Relaxed structures: P-3m1 SrZn2P2(0001) on P6322 BaAl2O4(10-10)

7 cells of SrZn2P2(0001) on 2 of BaAl2O4(10-10), with [5-4-10] along [1-21-3]; the film is strained by −3.7% and −4.9% in the plane and +2.5% along its normal. The learned potential PET-MAD placed the film on the substrate, for up to three pairs of terminations. DFT then relaxed up to 6 Å on each side of the interface, with the rest of the substrate held and the rest of the film rigid, and the same atoms of each slab alone.

The interface (40 Al, 20 Ba, 80 O, 56 P, 28 Sr and 56 Zn atoms), relaxed in r2SCAN+rVV10:
280
Lattice="5.1834 8.8667 0 -5.1834 8.8667 0 0 0 64" pbc="T T F"
O 1.029 4.288 7.181
O -1.03 9.014 7.187
O 4.153 9.014 7.187
O 1.029 13.155 7.181
Ba -2.591 11.085 7.297
Ba 2.593 11.085 7.297
Ba -2.59 6.656 7.418
Ba 2.594 6.656 7.418
O 0 6.649 8.446
O 0 15.515 8.446
Al 0.137 4.872 8.535
Al -0.135 8.427 8.539
Al 0.137 13.738 8.535
Al -0.135 17.294 8.539
O -1.553 4.395 8.734
O -3.629 8.903 8.738
O 1.555 8.903 8.738
O -1.553 13.262 8.734
O 1.014 4.578 10.054
O -1.015 8.718 10.055
O 4.169 8.718 10.055
Al -2.647 9.329 10.133
Al 2.536 9.329 10.133
O -2.589 11.083 10.106
O 2.595 11.083 10.106
Al -2.535 12.838 10.131
Al 2.648 12.838 10.131
O 1.014 13.444 10.054
Ba 0 2.219 11.634
O -1.786 4.4 11.648
Ba 0 6.651 11.586
O -3.4 8.9 11.649
O 1.783 8.9 11.649
Ba 0 11.086 11.634
O -1.786 13.267 11.648
Ba 0 15.517 11.586
Al -2.592 4.911 13.117
Al 2.592 4.911 13.117
O -2.592 6.65 13.117
O 2.592 6.65 13.117
Al -2.592 8.389 13.117
Al 2.592 8.389 13.117
O 0.911 4.433 13.199
O -0.911 8.867 13.199
O 4.272 8.867 13.199
O 0.911 13.3 13.199
O -1.68 4.433 14.531
O -3.503 8.867 14.531
O 1.68 8.867 14.531
O -1.68 13.3 14.531
Al 0 0.477 14.613
O 0 2.217 14.613
Al 0 3.956 14.613
Al 0 9.344 14.613
O 0 11.083 14.613
Al 0 12.822 14.613
O 0.769 4.433 16.109
Ba -2.592 6.65 16.109
Ba 2.592 6.65 16.109
O -0.769 8.867 16.109
O 4.415 8.867 16.109
Ba -2.592 11.083 16.109
Ba 2.592 11.083 16.109
O 0.769 13.3 16.109
Al 0 4.911 17.606
O 0 6.65 17.606
Al 0 8.389 17.606
Al 0 13.777 17.606
O 0 15.517 17.606
Al 0 17.256 17.606
O -1.68 4.433 17.688
O -3.503 8.867 17.688
O 1.68 8.867 17.688
O -1.68 13.3 17.688
O 0.911 4.433 19.02
O -0.911 8.867 19.02
O 4.272 8.867 19.02
O 0.911 13.3 19.02
Al -2.592 9.344 19.102
Al 2.592 9.344 19.102
O -2.592 11.083 19.102
O 2.592 11.083 19.102
Al -2.592 12.822 19.102
Al 2.592 12.822 19.102
Ba 0 2.217 20.598
O -1.823 4.433 20.598
Ba 0 6.65 20.598
O -3.361 8.867 20.598
O 1.823 8.867 20.598
Ba 0 11.083 20.598
O -1.823 13.3 20.598
Ba 0 15.517 20.598
Al -2.592 4.911 22.095
Al 2.592 4.911 22.095
O -2.592 6.65 22.095
O 2.592 6.65 22.095
Al -2.592 8.389 22.095
Al 2.592 8.389 22.095
O 0.911 4.433 22.177
O -0.911 8.867 22.177
O 4.272 8.867 22.177
O 0.911 13.3 22.177
O -0.032 2.215 23.409
O -1.679 4.455 23.525
O -3.5 8.876 23.524
O 1.694 8.877 23.51
O 0.007 11.084 23.541
O -1.677 13.305 23.509
Al -0.005 0.499 23.584
Al -0.002 3.932 23.56
Al 0.012 9.345 23.581
Al 0.002 12.828 23.615
O 0.851 4.243 25.042
Ba -2.574 11.075 24.989
Ba -2.5 6.644 25.081
Ba 2.687 6.693 25.052
O -0.739 8.871 25.085
O 4.435 9.067 25.143
Ba 2.56 11.092 25.055
O 0.644 13.22 25.198
O 0.183 6.525 26.25
O 0.306 15.7 26.23
Al 0.056 4.81 26.488
Al 0.078 8.235 26.506
O -1.629 4.354 26.612
Al 0.097 17.386 26.589
O 1.716 8.829 26.66
Al 0.066 14.031 26.665
O -3.541 9.29 26.857
O -1.656 13.881 27.023
O 0.87 4.055 27.837
O -1.015 8.503 27.828
O 4.3 8.808 28.02
Al 2.632 9.308 28.039
O -1.894 11.293 27.963
Al 2.677 12.826 28.047
O 1.117 13.59 27.992
Al -2.344 9.597 28.065
O 2.518 11.074 28.137
Al -2.592 12.898 28.086
Zn -0.796 7.704 29.63
Zn 0.095 3.908 29.741
Zn -4.924 9.024 29.765
Zn 1.176 14.115 29.919
P -1.591 5.521 30.098
Zn 2.982 6.572 30.064
P 1.484 8.319 30.138
Zn -1.404 11.407 30.053
Zn 2.214 10.618 30.202
P 2.293 4.403 30.506
P -2.461 9.351 30.463
P -0.079 15.822 30.724
P -0.743 1.969 30.767
P 0.619 12.042 30.883
Sr 0.641 6.083 32.405
Sr -3.027 7.301 32.537
Sr 3.644 8.678 32.618
Sr -0.082 9.83 32.568
Sr -3.725 11.153 32.602
Sr 2.91 12.486 32.644
Sr -0.815 13.721 32.706
P -0.809 7.757 34.533
P -0.054 3.997 34.561
P 2.858 6.523 34.567
P -4.503 9.038 34.577
P 2.139 10.318 34.583
P -1.544 11.565 34.596
P 1.413 14.121 34.614
Zn -0.821 1.863 35.29
Zn 2.141 4.396 35.29
Zn -1.561 5.663 35.29
Zn 1.401 8.196 35.29
Zn -2.302 9.463 35.29
Zn 0.66 11.996 35.29
Zn -0.08 15.796 35.29
Zn -0.069 3.983 37.111
Zn 2.893 6.517 37.111
Zn -0.81 7.783 37.111
Zn -4.512 9.05 37.111
Zn 2.152 10.317 37.111
Zn -1.55 11.583 37.111
Zn 1.412 14.117 37.111
P -0.814 1.869 37.831
P 2.148 4.402 37.831
P -1.555 5.669 37.831
P 1.407 8.202 37.831
P -2.295 9.469 37.831
P 0.667 12.002 37.831
P -0.074 15.802 37.831
Sr 0.665 6.089 39.827
Sr -3.037 7.356 39.827
Sr 3.627 8.622 39.827
Sr -0.075 9.889 39.827
Sr -3.778 11.155 39.827
Sr 2.887 12.422 39.827
Sr -0.816 13.689 39.827
P -0.075 3.978 41.826
P 2.886 6.512 41.826
P -0.816 7.778 41.826
P -4.518 9.045 41.826
P 2.146 10.312 41.826
P -1.556 11.578 41.826
P 1.406 14.112 41.826
Zn -0.821 1.863 42.543
Zn 2.141 4.396 42.543
Zn -1.561 5.663 42.543
Zn 1.401 8.196 42.543
Zn -2.302 9.463 42.543
Zn 0.66 11.996 42.543
Zn -0.08 15.796 42.543
Zn -0.069 3.983 44.364
Zn 2.893 6.517 44.364
Zn -0.81 7.783 44.364
Zn -4.512 9.05 44.364
Zn 2.152 10.317 44.364
Zn -1.55 11.583 44.364
Zn 1.412 14.117 44.364
P -0.814 1.869 45.084
P 2.148 4.402 45.084
P -1.555 5.669 45.084
P 1.407 8.202 45.084
P -2.295 9.469 45.084
P 0.667 12.002 45.084
P -0.074 15.802 45.084
Sr 0.665 6.089 47.08
Sr -3.037 7.356 47.08
Sr 3.627 8.622 47.08
Sr -0.075 9.889 47.08
Sr -3.778 11.155 47.08
Sr 2.887 12.422 47.08
Sr -0.816 13.689 47.08
P -0.075 3.978 49.079
P 2.886 6.512 49.079
P -0.816 7.778 49.079
P -4.518 9.045 49.079
P 2.146 10.312 49.079
P -1.556 11.578 49.079
P 1.406 14.112 49.079
Zn -0.821 1.863 49.796
Zn 2.141 4.396 49.796
Zn -1.561 5.663 49.796
Zn 1.401 8.196 49.796
Zn -2.302 9.463 49.796
Zn 0.66 11.996 49.796
Zn -0.08 15.796 49.796
Zn -0.069 3.983 51.617
Zn 2.893 6.517 51.617
Zn -0.81 7.783 51.617
Zn -4.512 9.05 51.617
Zn 2.152 10.317 51.617
Zn -1.55 11.583 51.617
Zn 1.412 14.117 51.617
P -0.818 1.866 52.334
P 2.144 4.399 52.334
P -1.558 5.666 52.334
P 1.404 8.2 52.334
P -2.299 9.466 52.334
P 0.663 11.999 52.334
P -0.077 15.8 52.334
Sr 0.657 6.082 54.313
Sr -3.046 7.349 54.313
Sr 3.619 8.615 54.313
Sr -0.084 9.882 54.313
Sr -3.786 11.149 54.313
Sr 2.878 12.415 54.313
Sr -0.824 13.682 54.313
P -0.086 3.969 56.428
P 2.876 6.503 56.428
P -0.827 7.769 56.428
P -4.529 9.036 56.428
P 2.135 10.303 56.428
P -1.567 11.569 56.428
P 1.395 14.103 56.428
Zn -0.835 1.854 56.829
Zn 2.127 4.387 56.829
Zn -1.576 5.654 56.829
Zn 1.386 8.187 56.829
Zn -2.316 9.454 56.829
Zn 0.646 11.987 56.829
Zn -0.094 15.787 56.829

The strained slab of P-3m1 SrZn2P2(0001) alone (56 P, 28 Sr and 56 Zn atoms), relaxed in r2SCAN+rVV10:
140
Lattice="5.1834 8.8667 0 -5.1834 8.8667 0 0 0 40.32" pbc="T T F"
Zn -0.052 3.994 6.788
Zn 2.91 6.527 6.788
Zn -0.793 7.794 6.788
Zn -4.495 9.061 6.788
Zn 2.169 10.327 6.788
Zn -1.533 11.594 6.788
Zn 1.429 14.127 6.788
P -0.801 1.878 7.19
P 2.161 4.41 7.19
P -1.541 5.677 7.19
P 1.42 8.21 7.19
P -2.282 9.478 7.19
P 0.68 12.011 7.19
P -0.061 15.811 7.19
Sr 0.678 6.098 9.286
Sr -3.025 7.365 9.286
Sr 3.64 8.632 9.286
Sr -0.063 9.898 9.286
Sr -3.765 11.165 9.286
Sr 2.899 12.432 9.286
Sr -0.803 13.698 9.287
P -0.07 3.982 11.283
P 2.892 6.516 11.283
P -0.811 7.782 11.283
P -4.513 9.049 11.283
P 2.151 10.316 11.283
P -1.551 11.582 11.283
P 1.411 14.116 11.283
Zn -0.819 1.866 11.996
Zn 2.143 4.399 11.996
Zn -1.56 5.666 11.996
Zn 1.402 8.199 11.996
Zn -2.3 9.466 11.996
Zn 0.662 11.999 11.996
Zn -0.079 15.799 11.996
Zn -0.068 3.986 13.817
Zn 2.894 6.52 13.817
Zn -0.808 7.787 13.817
Zn -4.511 9.053 13.817
Zn 2.154 10.32 13.817
Zn -1.549 11.586 13.817
Zn 1.413 14.12 13.817
P -0.813 1.872 14.537
P 2.149 4.405 14.537
P -1.553 5.672 14.537
P 1.409 8.205 14.537
P -2.294 9.472 14.537
P 0.668 12.005 14.537
P -0.073 15.805 14.537
Sr 0.667 6.092 16.533
Sr -3.036 7.359 16.533
Sr 3.629 8.625 16.533
Sr -0.074 9.892 16.533
Sr -3.776 11.159 16.533
Sr 2.888 12.425 16.533
Sr -0.814 13.692 16.533
P -0.074 3.982 18.532
P 2.888 6.515 18.532
P -0.814 7.782 18.532
P -4.517 9.048 18.532
P 2.147 10.315 18.532
P -1.555 11.582 18.532
P 1.407 14.115 18.532
Zn -0.819 1.866 19.249
Zn 2.143 4.399 19.249
Zn -1.56 5.666 19.249
Zn 1.402 8.199 19.249
Zn -2.3 9.466 19.249
Zn 0.662 11.999 19.249
Zn -0.079 15.799 19.249
Zn -0.068 3.986 21.07
Zn 2.894 6.52 21.07
Zn -0.808 7.787 21.07
Zn -4.511 9.053 21.07
Zn 2.154 10.32 21.07
Zn -1.549 11.586 21.07
Zn 1.413 14.12 21.07
P -0.813 1.872 21.79
P 2.149 4.405 21.79
P -1.553 5.672 21.79
P 1.409 8.205 21.79
P -2.294 9.472 21.79
P 0.668 12.005 21.79
P -0.073 15.805 21.79
Sr 0.667 6.092 23.786
Sr -3.036 7.359 23.786
Sr 3.629 8.625 23.786
Sr -0.074 9.892 23.786
Sr -3.776 11.159 23.786
Sr 2.888 12.425 23.786
Sr -0.814 13.692 23.786
P -0.074 3.982 25.785
P 2.888 6.515 25.785
P -0.814 7.782 25.785
P -4.517 9.048 25.785
P 2.147 10.315 25.785
P -1.555 11.582 25.785
P 1.407 14.115 25.785
Zn -0.819 1.866 26.502
Zn 2.143 4.399 26.502
Zn -1.56 5.666 26.502
Zn 1.402 8.199 26.502
Zn -2.3 9.466 26.502
Zn 0.662 11.999 26.502
Zn -0.079 15.799 26.502
Zn -0.068 3.986 28.323
Zn 2.894 6.52 28.323
Zn -0.808 7.787 28.323
Zn -4.511 9.053 28.323
Zn 2.154 10.32 28.323
Zn -1.549 11.586 28.323
Zn 1.413 14.12 28.323
P -0.816 1.869 29.04
P 2.146 4.403 29.04
P -1.557 5.669 29.04
P 1.405 8.203 29.04
P -2.297 9.469 29.04
P 0.665 12.003 29.04
P -0.076 15.803 29.04
Sr 0.658 6.085 31.018
Sr -3.044 7.352 31.018
Sr 3.62 8.618 31.018
Sr -0.082 9.885 31.018
Sr -3.785 11.152 31.018
Sr 2.88 12.418 31.018
Sr -0.823 13.685 31.018
P -0.085 3.973 33.134
P 2.877 6.506 33.134
P -0.825 7.772 33.134
P -4.528 9.039 33.134
P 2.136 10.306 33.134
P -1.566 11.572 33.134
P 1.396 14.106 33.134
Zn -0.834 1.857 33.535
Zn 2.128 4.39 33.535
Zn -1.574 5.657 33.535
Zn 1.388 8.19 33.535
Zn -2.315 9.457 33.535
Zn 0.647 11.99 33.535
Zn -0.093 15.79 33.535

The interface (40 Al, 20 Ba, 80 O, 56 P, 28 Sr and 56 Zn atoms), relaxed in r2SCAN+rVV10:
280
Lattice="5.1834 8.8667 0 -5.1834 8.8667 0 0 0 64" pbc="T T F"
O 0.01 6.65 6.922
O 0.01 15.516 6.922
O -1.655 4.227 7.073
O -3.524 9.083 7.072
O 1.659 9.083 7.072
O -1.655 13.094 7.073
Al -0.186 5.011 7.234
Al 0.196 8.29 7.238
Al -0.186 13.877 7.234
Al 0.196 17.156 7.238
O 0.925 4.395 8.365
O -0.921 8.896 8.367
O 4.262 8.896 8.367
O 0.925 13.262 8.365
Al -2.591 9.407 8.492
Al 2.592 9.407 8.492
Al -2.585 12.759 8.493
Al 2.598 12.759 8.493
O -2.585 11.083 8.968
O 2.599 11.083 8.968
O -1.822 4.617 9.926
O -3.358 8.683 9.924
O 1.825 8.683 9.924
O -1.822 13.484 9.926
Ba 0.003 2.218 9.985
Ba 0.003 11.084 9.985
Ba -0.001 6.651 10.198
Ba -0.001 15.518 10.198
Al -2.584 4.919 11.472
Al 2.599 4.919 11.472
Al -2.598 8.382 11.473
Al 2.585 8.382 11.473
O 0.919 4.433 11.557
O -2.59 6.651 11.625
O 2.593 6.651 11.625
O -0.918 8.867 11.557
O 4.266 8.867 11.557
O 0.919 13.3 11.557
O -1.68 4.433 12.887
O -3.503 8.867 12.887
O 1.68 8.867 12.887
O -1.68 13.3 12.887
Al 0 0.477 12.969
O 0 2.217 12.969
Al 0 3.956 12.969
Al 0 9.344 12.969
O 0 11.083 12.969
Al 0 12.822 12.969
O 0.769 4.433 14.465
Ba -2.592 6.65 14.465
Ba 2.592 6.65 14.465
O -0.769 8.867 14.465
O 4.415 8.867 14.465
Ba -2.592 11.083 14.465
Ba 2.592 11.083 14.465
O 0.769 13.3 14.465
O -1.68 4.433 16.044
Al 0 4.911 15.962
O 0 6.65 15.962
Al 0 8.389 15.962
O -3.503 8.867 16.044
O 1.68 8.867 16.044
O -1.68 13.3 16.044
Al 0 13.777 15.962
O 0 15.517 15.962
Al 0 17.256 15.962
O 0.911 4.433 17.376
O -0.911 8.867 17.376
O 4.272 8.867 17.376
O 0.911 13.3 17.376
Al -2.592 9.344 17.458
Al 2.592 9.344 17.458
O -2.592 11.083 17.458
O 2.592 11.083 17.458
Al -2.592 12.822 17.458
Al 2.592 12.822 17.458
Ba 0 2.217 18.954
O -1.823 4.433 18.954
Ba 0 6.65 18.954
O -3.361 8.867 18.954
O 1.823 8.867 18.954
Ba 0 11.083 18.954
O -1.823 13.3 18.954
Ba 0 15.517 18.954
O 0.911 4.433 20.533
Al -2.592 4.911 20.451
Al 2.592 4.911 20.451
O -2.592 6.65 20.451
O 2.592 6.65 20.451
Al -2.592 8.389 20.451
Al 2.592 8.389 20.451
O -0.911 8.867 20.533
O 4.272 8.867 20.533
O 0.911 13.3 20.533
Al 0 0.477 21.947
O 0 2.217 21.947
Al 0 3.956 21.947
O -1.68 4.433 21.865
O -3.503 8.867 21.865
O 1.68 8.867 21.865
Al 0 9.344 21.947
O 0 11.083 21.947
Al 0 12.822 21.947
O -1.68 13.3 21.865
O 0.733 4.492 23.438
Ba -2.661 6.67 23.394
O 4.398 8.815 23.394
O 0.776 13.311 23.449
Ba 2.608 6.614 23.451
O -0.742 8.886 23.47
Ba 2.565 11 23.502
Ba -2.566 11.093 23.486
Al -0.134 4.847 24.918
O 0.033 15.553 24.949
Al 0.033 17.297 24.883
O -0.466 6.568 24.969
Al -0.125 8.298 24.999
O -3.476 8.925 25.008
O -1.624 13.326 25.037
Al 0.056 13.805 24.97
O -1.629 3.97 25.145
O 1.607 8.514 25.17
O 4.258 9.062 26.178
O 0.937 4.538 26.258
O -2.576 11.139 26.399
Al -2.59 12.913 26.44
O 0.947 13.328 26.403
O -0.93 8.901 26.451
Al 2.537 9.135 26.544
Al -2.639 9.356 26.515
O 2.178 10.86 26.62
Al 2.551 12.612 26.6
Ba 0.042 2.247 27.543
Ba 0.25 6.561 27.802
Ba -0.21 11.281 27.791
Ba -0.291 15.753 27.817
O 2.377 8.093 27.942
O -3.576 8.931 27.914
O -1.706 4.134 28.009
O -1.976 13.477 27.957
Zn -1.648 3.489 29.914
Zn 2.473 4.488 29.862
Zn 2.788 8.386 29.908
Zn -3.685 9.369 29.886
P 4.37 10.037 30.484
P 0.096 4.888 30.694
Zn -0.871 6.95 30.683
P -2.334 11.174 30.691
Zn 0.634 14.537 30.661
P 0.642 8.644 30.846
Zn -0.128 10.741 30.767
P 1.386 12.436 30.844
P 3.623 6.266 30.85
P -3.062 7.363 30.913
Sr 0.651 2.753 32.686
Sr 2.232 10.326 32.814
Sr -0.103 16.802 32.814
Sr -2.268 5.225 32.916
Sr 1.451 6.548 32.875
Sr -1.62 9.094 32.943
Sr -0.895 12.922 32.902
P -1.537 3.161 34.844
P -0.059 10.778 34.831
P 0.666 14.589 34.832
P 2.13 4.432 34.852
P -0.808 6.973 34.852
P 2.892 8.245 34.858
P -3.788 9.528 34.852
Zn -0.063 4.86 35.558
Zn -3.025 7.394 35.558
Zn 0.677 8.66 35.558
Zn 4.379 9.927 35.558
Zn -2.285 11.194 35.558
Zn 1.418 12.46 35.558
Zn -1.544 14.994 35.558
Zn -1.556 3.181 37.379
Zn 2.147 4.448 37.379
Zn -0.815 6.981 37.379
Zn 2.887 8.248 37.379
Zn -3.777 9.514 37.379
Zn -0.075 10.781 37.379
Zn 0.666 14.581 37.379
P -0.07 4.866 38.099
P -3.032 7.4 38.099
P 0.671 8.666 38.099
P 4.373 9.933 38.099
P -2.291 11.2 38.099
P 1.411 12.466 38.099
P -1.551 15 38.099
Sr 0.672 2.753 40.095
Sr -2.29 5.286 40.095
Sr 1.413 6.553 40.095
Sr -1.549 9.086 40.095
Sr 2.153 10.353 40.095
Sr -0.809 12.886 40.095
Sr -0.069 16.686 40.095
P -1.549 3.176 42.094
P 2.153 4.443 42.094
P -0.809 6.976 42.094
P 2.894 8.243 42.094
P -3.771 9.509 42.094
P -0.068 10.776 42.094
P 0.672 14.576 42.094
Zn -0.063 4.86 42.811
Zn -3.025 7.394 42.811
Zn 0.677 8.66 42.811
Zn 4.379 9.927 42.811
Zn -2.285 11.194 42.811
Zn 1.418 12.46 42.811
Zn -1.544 14.994 42.811
Zn -1.556 3.181 44.632
Zn 2.147 4.448 44.632
Zn -0.815 6.981 44.632
Zn 2.887 8.248 44.632
Zn -3.777 9.514 44.632
Zn -0.075 10.781 44.632
Zn 0.666 14.581 44.632
P -0.07 4.866 45.352
P -3.032 7.4 45.352
P 0.671 8.666 45.352
P 4.373 9.933 45.352
P -2.291 11.2 45.352
P 1.411 12.466 45.352
P -1.551 15 45.352
Sr 0.672 2.753 47.348
Sr -2.29 5.286 47.348
Sr 1.413 6.553 47.348
Sr -1.549 9.086 47.348
Sr 2.153 10.353 47.348
Sr -0.809 12.886 47.348
Sr -0.069 16.686 47.348
P -1.549 3.176 49.347
P 2.153 4.443 49.347
P -0.809 6.976 49.347
P 2.894 8.243 49.347
P -3.771 9.509 49.347
P -0.068 10.776 49.347
P 0.672 14.576 49.347
Zn -0.063 4.86 50.064
Zn -3.025 7.394 50.064
Zn 0.677 8.66 50.064
Zn 4.379 9.927 50.064
Zn -2.285 11.194 50.064
Zn 1.418 12.46 50.064
Zn -1.544 14.994 50.064
Zn -1.556 3.181 51.885
Zn 2.147 4.448 51.885
Zn -0.815 6.981 51.885
Zn 2.887 8.248 51.885
Zn -3.777 9.514 51.885
Zn -0.075 10.781 51.885
Zn 0.666 14.581 51.885
P -0.066 4.864 52.602
P -3.028 7.397 52.602
P 0.674 8.664 52.602
P 4.377 9.93 52.602
P -2.288 11.197 52.602
P 1.415 12.464 52.602
P -1.547 14.997 52.602
Sr 0.68 2.746 54.581
Sr -2.281 5.28 54.581
Sr 1.421 6.546 54.581
Sr -1.541 9.08 54.581
Sr 2.161 10.346 54.581
Sr -0.801 12.88 54.581
Sr -0.06 16.68 54.581
P -1.538 3.167 56.696
P 2.164 4.434 56.696
P -0.798 6.967 56.696
P 2.905 8.234 56.696
P -3.76 9.5 56.696
P -0.057 10.767 56.696
P 0.683 14.567 56.696
Zn -0.049 4.851 57.097
Zn -3.011 7.385 57.097
Zn 0.691 8.651 57.097
Zn 4.394 9.918 57.097
Zn -2.271 11.185 57.097
Zn 1.432 12.451 57.097
Zn -1.53 14.985 57.097
